Relaxed crystal structures

Ag2NiO2 (C2/m), relaxed in PBE:
{"group": "C2/m", "cell": {"a": 5.064, "b": 2.918, "c": 8.441, "beta": 92.13}, "sites": [["Ag", "4i", 0.1783, 0, 0.6371], ["Ni", "2a", 0, 0, 0], ["O", "4i", 0.3329, 0, 0.1174]]}

AgMnO2 (C2/m), relaxed in PBE:
{"group": "C2/m", "cell": {"a": 5.666, "b": 2.898, "c": 6.404, "beta": 101.97}, "sites": [["Mn", "2a", 0, 0, 0], ["Ag", "2d", 0, 0.5, 0.5], ["O", "4i", 0.4041, 0, 0.1636]]}

Ag2MnO3 (C2/m), relaxed in PBE:
{"group": "C2/m", "cell": {"a": 5.323, "b": 9.222, "c": 6.539, "beta": 105.86}, "sites": [["Mn", "4g", 0, 0.3336, 0], ["Ag", "2a", 0, 0, 0], ["Ag", "2d", 0, 0.5, 0.5], ["Ag", "4h", 0.5, 0.3226, 0.5], ["O", "4i", 0.4606, 0, 0.1707], ["O", "8j", 0.3566, 0.3008, 0.1683]]}

Ag3MnO4 (P-43n), relaxed in PBE:
{"group": "P-43n", "cell": {"a": 6.149}, "sites": [["Mn", "2a", 0, 0, 0], ["Ag", "6d", 0.25, 0, 0.5], ["O", "8e", 0.1616, 0.1616, 0.1616]]}

Ag2MnTeO6 (R-3), relaxed in PBE:
{"group": "R-3", "cell": {"a": 5.461, "c": 13.429}, "sites": [["Mn", "3a", 0, 0, 0], ["Te", "3b", 0, 0, 0.5], ["Ag", "6c", 0, 0, 0.2489], ["O", "18f", 0.5814, 0.0019, 0.2512]]}

Ag2MnTeO6 (Imm2), relaxed in PBE:
{"group": "Imm2", "cell": {"a": 7.001, "b": 7.327, "c": 10.123}, "sites": [["Ag", "4c", 0.2123, 0, 0], ["Ag", "4d", 0, 0.2104, 0.215], ["Mn", "4c", 0.2512, 0, 0.4771], ["Te", "4d", 0, 0.2507, 0.7281], ["O", "2a", 0, 0, 0.419], ["O", "2a", 0, 0, 0.8092], ["O", "2b", 0, 0.5, 0.0297], ["O", "2b", 0, 0.5, 0.645], ["O", "8e", 0.2053, 0.1933, 0.6046], ["O", "8e", 0.2058, 0.3064, 0.8504]]}

Ag2CuMnO4 (C2/m), relaxed in PBE:
{"group": "C2/m", "cell": {"a": 12.484, "b": 2.918, "c": 5.609, "beta": 101.43}, "sites": [["Mn", "2a", 0, 0, 0], ["Cu", "2d", 0, 0.5, 0.5], ["Ag", "4i", 0.2389, 0, 0.763], ["O", "4i", 0.0663, 0, 0.7152], ["O", "4i", 0.5901, 0, 0.144]]}

Ag2CuMnO4 (C2), relaxed in PBE:
{"group": "C2", "cell": {"a": 7.216, "b": 10.614, "c": 5.874, "beta": 114.25}, "sites": [["Ag", "4c", 0.0033, 0, 0.2554], ["Ag", "4c", 0.2406, 0.2278, 0.6206], ["Cu", "4c", 0.2089, 0.2346, 0.1164], ["Mn", "4c", 0.0107, 0.4818, 0.7581], ["O", "4c", 0.0091, 0.2944, 0.7844], ["O", "4c", 0.0452, 0.6531, 0.7625], ["O", "4c", 0.1852, 0.4645, 0.586], ["O", "4c", 0.1889, 0.4795, 0.1046]]}
